Relaxed structures: P63/mmc K3As(0001) on P3121 GaPO4(10-10)

4 cells of K3As(0001) on 2 of GaPO4(10-10), with [1-100] along [1-210]; the film is strained by −2.8% and −4.2% in the plane and +1.2% along its normal. The learned potential PET-MAD placed the film on the substrate, for up to three pairs of terminations. DFT then relaxed up to 6 Å on each side of the interface, with the rest of the substrate held and the rest of the film rigid, and the same atoms of each slab alone.

The interface (20 As, 30 Ga, 60 K, 120 O and 30 P atoms), relaxed in r2SCAN+rVV10:
260
Lattice="9.6847 0 0 0 11.0317 0 0 0 64" pbc="T T F"
O 4.493 2.232 7.317
O 9.335 2.232 7.317
O 2.364 1.399 8.451
O 7.206 1.399 8.451
P 3.863 1.833 8.561
P 8.705 1.833 8.561
O 4.492 0.606 9.35
O 9.335 0.606 9.35
Ga 1.389 0.32 9.433
Ga 6.232 0.32 9.433
O 3.603 8.827 9.634
O 8.446 8.827 9.634
O 3.915 2.981 9.669
O 8.757 2.981 9.669
P 2.81 9.055 10.837
P 7.653 9.055 10.837
O 1.82 10.299 10.783
O 6.662 10.299 10.783
Ga 3.429 2.827 11.347
Ga 8.271 2.827 11.347
O 1.912 7.865 11.262
O 6.754 7.865 11.262
O 1.737 2.086 11.51
O 6.58 2.086 11.51
O 3.676 9.445 12.122
O 8.518 9.445 12.122
O 3.671 4.29 12.327
O 8.513 4.29 12.327
O 4.412 1.424 12.541
O 9.254 1.424 12.541
O 4.296 6.685 12.648
O 9.138 6.685 12.648
Ga 1.127 7.382 12.789
Ga 5.97 7.382 12.789
P 1.09 1.75 12.866
P 5.932 1.75 12.866
P 3.524 5.516 13.239
P 8.367 5.516 13.239
Ga 3.424 10.819 13.214
Ga 8.266 10.819 13.214
O 2.058 5.906 13.422
O 6.9 5.906 13.422
O 1.767 0.549 13.512
O 6.61 0.549 13.512
O 1.188 2.978 13.755
O 6.03 2.978 13.755
O 1.146 8.8 13.973
O 5.988 8.8 13.973
O 4.077 5.123 14.621
O 8.92 5.123 14.621
O 4.194 10.399 14.812
O 9.036 10.399 14.812
Ga 0.229 3.677 15.145
Ga 5.072 3.677 15.145
P 0.236 9.193 15.145
P 5.078 9.193 15.145
O 4.194 7.987 15.479
O 9.036 7.987 15.479
O 4.077 2.231 15.669
O 8.92 2.231 15.669
O 1.139 9.586 16.318
O 5.982 9.586 16.318
O 1.246 4.31 16.514
O 6.089 4.31 16.514
O 2.047 1.446 16.842
O 6.889 1.446 16.842
O 1.823 6.722 16.847
O 6.666 6.722 16.847
P 3.514 1.839 17.038
P 8.356 1.839 17.038
Ga 3.517 7.354 17.044
Ga 8.36 7.354 17.044
Ga 1.096 0 17.441
Ga 5.938 0 17.441
P 1.093 5.516 17.447
P 5.935 5.516 17.447
O 4.245 0.633 17.637
O 9.087 0.633 17.637
O 4.468 5.908 17.643
O 9.31 5.908 17.643
O 3.667 3.044 17.97
O 8.51 3.044 17.97
O 3.561 8.8 18.167
O 8.403 8.8 18.167
O 1.656 5.123 18.815
O 6.498 5.123 18.815
O 1.773 10.399 19.006
O 6.615 10.399 19.006
Ga 2.65 3.677 19.339
Ga 7.493 3.677 19.339
P 2.657 9.193 19.339
P 7.499 9.193 19.339
O 1.773 7.987 19.672
O 6.615 7.987 19.672
O 1.656 2.231 19.863
O 6.498 2.231 19.863
O 3.561 9.586 20.511
O 8.403 9.586 20.511
O 3.667 4.31 20.708
O 8.51 4.31 20.708
O 4.468 1.446 21.035
O 9.31 1.446 21.035
O 4.245 6.722 21.041
O 9.087 6.722 21.041
P 1.093 1.839 21.232
P 5.935 1.839 21.232
Ga 1.096 7.354 21.237
Ga 5.938 7.354 21.237
Ga 3.517 0 21.634
Ga 8.36 0 21.634
P 3.514 5.516 21.64
P 8.356 5.516 21.64
O 1.823 0.633 21.831
O 6.666 0.633 21.831
O 2.047 5.908 21.836
O 6.889 5.908 21.836
O 1.246 3.044 22.164
O 6.089 3.044 22.164
O 1.139 8.8 22.36
O 5.982 8.8 22.36
O 4.077 5.123 23.009
O 8.92 5.123 23.009
O 4.194 10.399 23.199
O 9.036 10.399 23.199
Ga 0.229 3.677 23.533
Ga 5.072 3.677 23.533
P 0.236 9.193 23.533
P 5.078 9.193 23.533
O 4.194 7.987 23.866
O 9.036 7.987 23.866
O 4.077 2.231 24.057
O 8.92 2.231 24.057
O 1.144 9.583 24.714
O 5.98 9.572 24.715
O 6.141 4.338 24.846
O 1.274 4.295 24.878
O 1.833 6.74 24.979
O 6.652 6.796 25.097
O 2.059 1.432 25.266
O 6.884 1.449 25.289
P 3.549 1.767 25.427
P 8.359 1.841 25.444
Ga 3.469 7.487 25.456
Ga 8.301 7.561 25.483
P 1.181 5.574 25.703
P 6.035 5.568 25.743
O 4.261 0.519 25.936
Ga 1.088 11.024 25.852
Ga 6.001 10.97 25.919
O 9.091 0.626 26.011
O 4.495 5.871 26.038
O 9.333 5.902 26.003
O 8.55 3.005 26.431
O 3.756 2.882 26.463
O 8.237 8.928 26.609
O 3.409 8.64 26.877
O 6.675 5.237 27.092
O 1.857 5.262 27.053
Ga 3.562 4.527 27.163
Ga 8.402 4.627 27.218
O 1.709 10.389 27.443
O 1.086 7.855 27.47
O 6.5 10.44 27.551
P 2.157 8.963 27.747
P 7.582 9.38 27.987
O 6.844 8.162 28.561
O 4.198 4.462 28.828
O 9.246 4.785 28.79
O 8.612 9.988 28.864
Ga 1.326 7.089 29.179
O 2.371 8.748 29.265
O 4.672 6.84 29.632
O 2.409 5.832 29.927
P 3.966 5.538 29.954
O 7.242 5.769 29.962
P 8.732 5.497 30.114
O 9.489 6.889 30.145
Ga 6.38 7.521 30.306
O 9.087 4.643 31.287
O 4.29 4.883 31.258
K 9.019 10.244 31.323
K 6.557 3.476 31.353
K 1.876 3.717 31.629
K 3.181 8.223 31.842
As 6.418 8.353 32.476
K 4.58 0.105 33.009
K 9.447 7.032 33.03
K 4.811 5.267 33.78
K 9.578 2.244 33.972
As 1.447 10.337 34.017
As 6.377 2.367 34.441
As 1.651 4.977 34.599
K 7.857 10.375 35.093
K 3.203 2.182 35.707
K 2.645 7.843 35.783
K 8.128 4.81 35.868
K 6.285 2.196 37.684
K 1.442 4.954 37.684
K 6.285 7.712 37.684
K 1.442 10.47 37.684
As 3.042 2.2 39.402
K 9.51 2.199 39.4
K 4.668 4.957 39.4
As 7.884 4.958 39.402
As 3.042 7.716 39.402
K 9.51 7.715 39.4
K 4.668 10.473 39.4
As 7.884 10.474 39.402
K 6.283 2.199 41.119
K 1.441 4.957 41.119
K 6.283 7.715 41.119
K 1.441 10.473 41.119
K 3.059 2.198 42.83
K 7.902 4.956 42.83
K 3.059 7.714 42.83
K 7.902 10.472 42.83
As 6.304 2.199 44.548
K 9.518 2.197 44.546
As 1.462 4.956 44.548
K 4.676 4.955 44.546
As 6.304 7.714 44.548
K 9.518 7.713 44.546
As 1.462 10.472 44.548
K 4.676 10.471 44.546
K 3.06 2.197 46.264
K 7.902 4.955 46.264
K 3.06 7.713 46.264
K 7.902 10.471 46.264
K 6.285 2.196 47.977
K 1.442 4.954 47.977
K 6.285 7.712 47.977
K 1.442 10.47 47.977
As 3.042 2.2 49.696
K 9.51 2.199 49.693
K 4.668 4.957 49.693
As 7.884 4.958 49.696
As 3.042 7.716 49.696
K 9.51 7.715 49.693
K 4.668 10.473 49.693
As 7.884 10.474 49.696
K 6.283 2.199 51.412
K 1.441 4.957 51.412
K 6.283 7.715 51.412
K 1.441 10.473 51.412
K 3.064 2.197 53.151
K 7.907 4.955 53.151
K 3.064 7.713 53.151
K 7.907 10.47 53.151
As 6.308 2.194 54.876
K 9.529 2.195 54.886
As 1.466 4.952 54.876
K 4.687 4.953 54.886
As 6.308 7.709 54.876
K 9.529 7.711 54.886
As 1.466 10.467 54.876
K 4.687 10.469 54.886
K 3.051 2.195 56.684
K 7.893 4.953 56.684
K 3.051 7.711 56.684
K 7.893 10.469 56.684

The strained slab of P63/mmc K3As(0001) alone (20 As and 60 K atoms), relaxed in r2SCAN+rVV10:
80
Lattice="9.6847 0 0 0 11.0317 0 0 0 38.4" pbc="T T F"
K 8.347 0.147 7.039
K 3.516 6.957 7.037
K 2.789 2.399 7.229
K 7.616 4.707 7.234
K 9.56 7.766 8.249
K 4.711 10.352 8.262
As 6.282 7.541 8.932
As 1.438 10.577 8.941
As 6.341 2.107 8.982
As 1.503 4.983 8.983
K 9.545 2.271 9.694
K 4.696 4.811 9.714
K 2.955 7.872 10.495
K 7.808 10.243 10.499
K 3.285 1.843 10.63
K 8.133 5.249 10.627
K 6.317 2.168 12.363
K 1.475 4.926 12.363
K 6.317 7.683 12.363
K 1.475 10.441 12.363
As 3.074 2.172 14.081
K 9.543 2.17 14.079
K 4.7 4.928 14.079
As 7.916 4.93 14.081
As 3.074 7.688 14.081
K 9.543 7.686 14.079
K 4.7 10.444 14.079
As 7.916 10.446 14.081
K 6.316 2.17 15.798
K 1.473 4.928 15.798
K 6.316 7.686 15.798
K 1.473 10.444 15.798
K 3.092 2.17 17.509
K 7.934 4.928 17.509
K 3.092 7.686 17.509
K 7.934 10.443 17.509
As 6.337 2.17 19.227
K 9.55 2.169 19.225
As 1.494 4.928 19.227
K 4.708 4.927 19.225
As 6.337 7.686 19.227
K 9.55 7.685 19.225
As 1.494 10.444 19.227
K 4.708 10.443 19.225
K 3.092 2.168 20.944
K 7.935 4.926 20.944
K 3.092 7.684 20.944
K 7.935 10.442 20.944
K 6.317 2.168 22.656
K 1.475 4.926 22.656
K 6.317 7.683 22.656
K 1.475 10.441 22.656
As 3.074 2.172 24.375
K 9.543 2.17 24.372
K 4.7 4.928 24.372
As 7.916 4.93 24.375
As 3.074 7.688 24.375
K 9.543 7.686 24.372
K 4.7 10.444 24.372
As 7.916 10.446 24.375
K 6.316 2.17 26.091
K 1.473 4.928 26.091
K 6.316 7.686 26.091
K 1.473 10.444 26.091
K 3.097 2.168 27.831
K 7.939 4.926 27.831
K 3.097 7.684 27.831
K 7.939 10.442 27.831
As 6.341 2.165 29.555
K 9.562 2.167 29.565
As 1.498 4.923 29.555
K 4.719 4.925 29.565
As 6.341 7.681 29.555
K 9.562 7.683 29.565
As 1.498 10.439 29.555
K 4.719 10.441 29.565
K 3.083 2.167 31.363
K 7.926 4.925 31.363
K 3.083 7.682 31.363
K 7.926 10.44 31.363
